Relaxed surfaces of RhCu2SiS4 (I-42m)

Miller indices refer to the conventional cell with roughly a = 5.3 Å, c = 10.5 Å. A slab's termination, or an adsorbate's site, needn't be the most stable one. Unless it was free, the lattice is the bulk crystal's, which may come from another functional.

A (001) slab with H added as an adsorbate (8 Cu, 1 H, 4 Rh, 16 S and 4 Si atoms), relaxed in RPBE with the first 22 atoms held:
33
Lattice="5.4211 0 0 0 10.8662 0 0 0 24.4611" pbc="T T F"
Cu 5.42 2.721 7.042
Cu 5.42 8.154 7.042
S 3.791 1.333 7.182
S 1.629 4.107 7.187
S 3.791 6.766 7.182
S 1.629 9.54 7.187
Rh 0 0.004 8.268
Rh 0 5.437 8.268
Si 2.71 2.718 8.428
Si 2.71 8.151 8.428
S 1.427 1.433 9.654
S 3.994 4.002 9.653
S 1.427 6.866 9.654
S 3.994 9.436 9.653
Cu 2.71 0.001 10.978
Cu 0 2.718 10.983
Cu 2.71 5.434 10.978
Cu 0 8.151 10.983
S 4.138 1.286 12.307
S 1.283 4.149 12.308
S 4.138 6.719 12.307
S 1.283 9.582 12.308
Si 0.011 0.041 13.526
Si 5.415 5.475 13.515
Rh 2.673 2.831 13.725
Rh 2.57 8.34 13.993
S 1.089 1.478 14.731
S 4.341 4.126 14.797
S 1.005 6.82 14.857
S 4.419 9.633 14.917
Cu 2.666 0.038 15.032
Cu 2.663 5.46 14.972
H 1.8 9.236 15.039

A (001) slab (8 Cu, 4 Rh, 16 S and 4 Si atoms), relaxed in RPBE with the first 22 atoms held:
32
Lattice="5.4211 0 0 0 10.8662 0 0 0 24.4611" pbc="T T F"
Cu 5.42 2.721 7.042
Cu 5.42 8.154 7.042
S 3.791 1.333 7.182
S 1.629 4.107 7.187
S 3.791 6.766 7.182
S 1.629 9.54 7.187
Rh 0 0.004 8.268
Rh 0 5.437 8.268
Si 2.71 2.718 8.428
Si 2.71 8.151 8.428
S 1.427 1.433 9.654
S 3.994 4.002 9.653
S 1.427 6.866 9.654
S 3.994 9.436 9.653
Cu 2.71 0.001 10.978
Cu 0 2.718 10.983
Cu 2.71 5.434 10.978
Cu 0 8.151 10.983
S 4.138 1.286 12.307
S 1.283 4.149 12.308
S 4.138 6.719 12.307
S 1.283 9.582 12.308
Si 0.011 0.013 13.533
Si 0.009 5.446 13.533
Rh 2.72 2.746 13.694
Rh 2.718 8.177 13.7
S 1.103 1.41 14.759
S 4.361 4.072 14.797
S 1.098 6.841 14.765
S 4.363 9.502 14.795
Cu 2.721 5.448 14.924
Cu 2.71 10.863 14.922

A (111) slab (24 Cu, 12 Rh, 48 S and 12 Si atoms), relaxed in r2SCAN with the first 40 atoms held:
96
Lattice="11.6104 0 0 -4.7913 14.1061 0 0 0 24.4107" pbc="T T F"
S 1.891 2.497 10.231
S 0.601 6.275 10.237
S -0.505 9.55 10.231
S -1.794 13.328 10.237
Cu 7.099 0.475 10.672
Cu 5.893 3.993 10.681
Cu 4.703 7.528 10.672
Cu 3.498 11.046 10.681
S 5.296 1.823 10.99
S 2.9 8.876 10.99
S 4.19 5.385 11.239
S 1.794 12.438 11.239
Si 9.399 3.217 11.549
Si 7.003 10.27 11.549
Rh 8.201 6.753 11.558
Rh 5.805 13.806 11.558
S 8.802 1.193 11.988
S 7.696 4.468 11.982
S 6.407 8.246 11.988
S 5.3 11.521 11.982
Cu 1.294 2.446 12.423
Cu 0.088 5.965 12.432
Cu -1.102 9.499 12.423
Cu -2.307 13.018 12.432
S -0.509 3.794 12.741
S -2.905 10.847 12.741
S 0.78 0.303 12.99
S -1.615 7.356 12.99
Rh 4.791 1.671 13.309
Si 3.593 5.188 13.3
Rh 2.396 8.724 13.309
Si 1.198 12.241 13.3
S 2.997 3.164 13.739
S 1.891 6.439 13.733
S 0.601 10.217 13.739
S -0.505 13.492 13.733
Cu 8.289 0.883 14.183
Cu 7.099 4.417 14.174
Cu 5.893 7.936 14.183
Cu 4.703 11.47 14.174
S 3.05 4.998 7.553
S 0.654 12.051 7.553
S 4.281 1.483 7.768
S 1.886 8.536 7.768
S 9.061 7.034 8.124
S 6.666 14.087 8.124
Cu 4.712 3.721 8.165
Cu 3.594 7.028 8.15
Cu 2.316 10.774 8.165
Cu 1.198 14.081 8.15
S 8.082 0.652 8.509
S 6.784 4.465 8.511
S 5.686 7.705 8.509
S 4.388 11.518 8.511
Si 7.408 6.48 9.347
Si 5.012 13.533 9.347
Cu -0.051 1.774 9.421
Cu -1.367 5.666 9.402
Cu -2.447 8.827 9.421
Cu -3.763 12.719 9.402
S 10.011 3.421 9.503
S 7.615 10.474 9.503
Rh 7.802 2.682 9.648
Rh 5.406 9.735 9.648
Si 3.612 1.253 9.73
Rh 2.451 4.798 9.714
Si 1.216 8.306 9.73
Rh 0.055 11.851 9.714
S 5.222 5.742 14.544
S 2.827 12.795 14.544
S 6.685 2.31 14.682
S 4.29 9.363 14.682
Si 0.064 0.067 15.05
Rh -1.01 3.637 15.032
Si -2.332 7.12 15.05
Rh -3.405 10.691 15.032
S 10.038 1.385 15.465
S 8.782 5.081 15.471
S 7.642 8.438 15.465
S 6.386 12.134 15.471
Rh 2.926 4.97 15.552
Rh 0.53 12.023 15.552
Si 4.925 1.716 15.717
Si 2.529 8.769 15.717
S 0.768 4.242 16.338
S -1.627 11.295 16.338
S 1.288 0.485 16.742
Cu 2.079 2.496 16.712
Cu 0.744 6.426 16.712
S -1.107 7.539 16.742
Cu -0.317 9.549 16.712
Cu -1.651 13.479 16.712
S 4.113 3.304 16.953
S 2.852 7.012 16.951
S 1.717 10.357 16.953
S 0.456 14.065 16.951

A (001) slab (12 Cu, 6 Rh, 24 S and 6 Si atoms), relaxed in r2SCAN with the first 20 atoms held:
48
Lattice="5.2731 0 0 0 10.5221 0 0 0 29.833" pbc="T T F"
Cu 2.638 0.029 12.338
Cu 0.001 2.666 12.326
Cu 2.638 5.29 12.338
Cu 0.001 7.927 12.326
S 4.048 1.256 13.624
S 1.22 4.073 13.632
S 4.048 6.517 13.624
S 1.22 9.334 13.632
Si 5.27 0.039 14.917
Rh 2.646 2.669 14.917
Si 5.27 5.3 14.917
Rh 2.646 7.93 14.917
S 1.22 1.266 16.201
S 4.048 4.083 16.209
S 1.22 6.527 16.201
S 4.048 9.344 16.209
Cu 2.638 0.049 17.495
Cu 0.001 2.672 17.507
Cu 2.638 5.31 17.495
Cu 0.001 7.933 17.507
Cu 5.269 2.657 8.296
Cu 5.269 7.918 8.296
S 3.654 1.309 8.42
S 1.619 3.994 8.406
S 3.654 6.57 8.42
S 1.619 9.255 8.406
Rh 0.005 0.018 9.657
Si 2.634 2.656 9.746
Rh 0.005 5.279 9.657
Si 2.634 7.917 9.746
S 1.385 1.433 11.037
S 3.881 3.887 11.034
S 1.385 6.694 11.037
S 3.881 9.148 11.034
S 3.881 1.452 18.799
S 1.385 3.905 18.796
S 3.881 6.713 18.799
S 1.385 9.166 18.796
Si 2.634 2.683 20.087
Si 2.634 7.944 20.087
Rh 0.005 0.059 20.176
Rh 0.005 5.32 20.176
S 1.619 1.344 21.427
S 3.654 4.029 21.413
S 1.619 6.605 21.427
S 3.654 9.29 21.413
Cu 5.269 2.681 21.537
Cu 5.269 7.942 21.537

A (102) slab (24 Cu, 12 Rh, 48 S and 12 Si atoms), relaxed in r2SCAN with the first 32 atoms held:
96
Lattice="10.5221 0 0 5.2869 14.7673 0 0 0 23.7075" pbc="T T F"
Cu 5.258 0.071 10.94
Cu 10.519 0.071 10.94
S 1.403 1.855 10.861
S 6.664 1.855 10.861
Rh 5.261 3.773 10.942
Rh 10.522 3.773 10.942
Cu 5.264 7.463 10.932
Cu 10.525 7.463 10.932
Si 5.274 11.148 10.933
Si 10.535 11.148 10.933
S 6.501 12.92 10.872
S 11.762 12.92 10.872
S 6.675 5.679 11
S 11.936 5.679 11
S 6.491 9.37 11.001
S 11.752 9.37 11.001
S 3.858 7.419 12.717
S 9.119 7.419 12.717
S 4.047 11.121 12.707
S 9.308 11.121 12.707
S 4.031 0.178 12.846
S 9.292 0.178 12.846
Cu 2.62 1.962 12.777
Cu 7.881 1.962 12.777
S 3.848 3.87 12.846
S 9.109 3.87 12.846
Si 2.631 5.647 12.779
Si 7.892 5.647 12.779
Cu 7.902 9.337 12.786
Cu 13.163 9.337 12.786
Rh 7.904 13.039 12.787
Rh 13.165 13.039 12.787
S 6.303 9.318 6.787
S 11.564 9.318 6.787
S 1.791 2.19 6.933
S 7.052 2.19 6.933
S 6.416 13.329 7.295
S 11.677 13.329 7.295
S 6.413 5.747 7.385
S 11.674 5.747 7.385
Rh 0.454 0.607 7.894
Rh 5.715 0.607 7.894
Cu 5.635 3.591 7.923
Cu 10.896 3.591 7.923
Cu 5.898 11.263 7.872
Cu 11.159 11.263 7.872
Si 5.814 7.659 8.091
Si 11.075 7.659 8.091
Rh 7.442 9.147 8.83
Rh 12.703 9.147 8.83
Si 2.449 1.64 8.918
Si 7.71 1.64 8.918
Cu 7.833 12.816 8.922
Cu 13.094 12.816 8.922
Cu 2.7 5.41 9.046
Cu 7.961 5.41 9.046
S 3.876 7.473 9.104
S 9.137 7.473 9.104
S 9.13 14.742 9.123
S 14.391 14.742 9.123
S 3.826 3.471 9.182
S 9.087 3.471 9.182
S 4.022 11.078 9.188
S 9.283 11.078 9.188
S 6.642 5.716 14.526
S 11.903 5.716 14.526
S 6.461 13.327 14.542
S 11.722 13.327 14.542
S 1.209 2.055 14.591
S 6.47 2.055 14.591
S 6.498 9.324 14.606
S 11.759 9.324 14.606
Cu 5.325 11.39 14.665
Cu 10.586 11.39 14.665
Si 5.067 0.394 14.797
Si 10.328 0.394 14.797
Cu 5.18 3.987 14.791
Cu 10.441 3.987 14.791
Rh 4.798 7.658 14.889
Rh 10.059 7.658 14.889
Si 8.435 9.141 15.626
Si 13.696 9.141 15.626
Rh 3.082 1.433 15.826
Rh 8.343 1.433 15.826
Cu 3.264 5.547 15.838
Cu 8.525 5.547 15.838
Cu 8.272 13.215 15.796
Cu 13.533 13.215 15.796
S 9.038 11.054 16.328
S 14.299 11.054 16.328
S 3.765 3.476 16.423
S 9.026 3.476 16.423
S 9.696 14.61 16.785
S 14.957 14.61 16.785
S 3.667 7.487 16.938
S 8.928 7.487 16.938

A (101) slab (16 Cu, 8 Rh, 32 S and 8 Si atoms, net moment 3.5 μB), relaxed in r2SCAN with the first 34 atoms held:
64
Lattice="6.3652 0 0 -1.9968 9.599 0 0 0 33.1137" pbc="T T F"
Rh 4.344 3.806 11.863
Rh 0.163 8.606 11.863
S 0.19 4.367 12.535
S 2.374 9.166 12.535
Cu 1.153 2.371 13.036
Cu 3.337 7.17 13.036
S 3.295 2.743 13.708
S -0.886 7.542 13.708
Si 4.339 0.925 14.21
Si 0.158 5.725 14.21
S 0.029 1.332 14.712
S 2.214 6.132 14.712
Cu 3.34 4.272 15.384
Cu -0.841 9.072 15.384
S 3.293 0.058 15.885
S -0.888 4.857 15.885
Rh 0.142 2.821 16.557
Rh 2.326 7.621 16.557
S 2.353 3.382 17.228
S 4.537 8.182 17.228
Cu 3.317 1.386 17.73
Cu -0.864 6.186 17.73
S 5.458 1.758 18.402
S 1.277 6.558 18.402
Si 2.321 4.74 18.904
Si -1.86 9.54 18.904
S 2.193 0.348 19.405
S 4.377 5.147 19.405
Cu 5.503 3.288 20.077
Cu 1.322 8.087 20.077
S 1.276 3.872 20.579
S 3.46 8.672 20.579
Rh 2.306 1.837 21.25
Rh 4.49 6.636 21.25
S 4.413 5.534 7.713
S 2.074 0.585 7.884
S 1.197 3.552 8.904
Cu 5.238 3.898 8.886
S 3.397 8.632 8.897
Rh 0.037 1.31 9.003
Cu 1.164 8.576 8.982
Si 4.374 6.725 9.38
Si 2.438 1.903 9.46
S 4.486 2.232 10.108
S 0.054 7.047 10.104
Cu 1.196 5.103 10.572
Cu 3.952 9.26 11.024
S 3.31 5.842 11.126
S 1.337 1.064 11.207
S 4.481 2.448 21.839
S 0.294 7.248 22.03
Cu 5.213 0.412 22.302
Cu 1.311 5.185 22.483
S 1.066 0.901 22.965
S 3.531 5.412 23.104
Si 4.719 3.643 23.655
Si 0.142 8.725 23.655
S 2.266 8.789 24.032
Cu 3.989 7.174 24.247
Cu 1.812 2.537 24.288
S 0.298 4.218 24.268
Rh 5.696 0.755 24.872
S 3.896 2.45 25.189
S -1.131 8.573 25.386
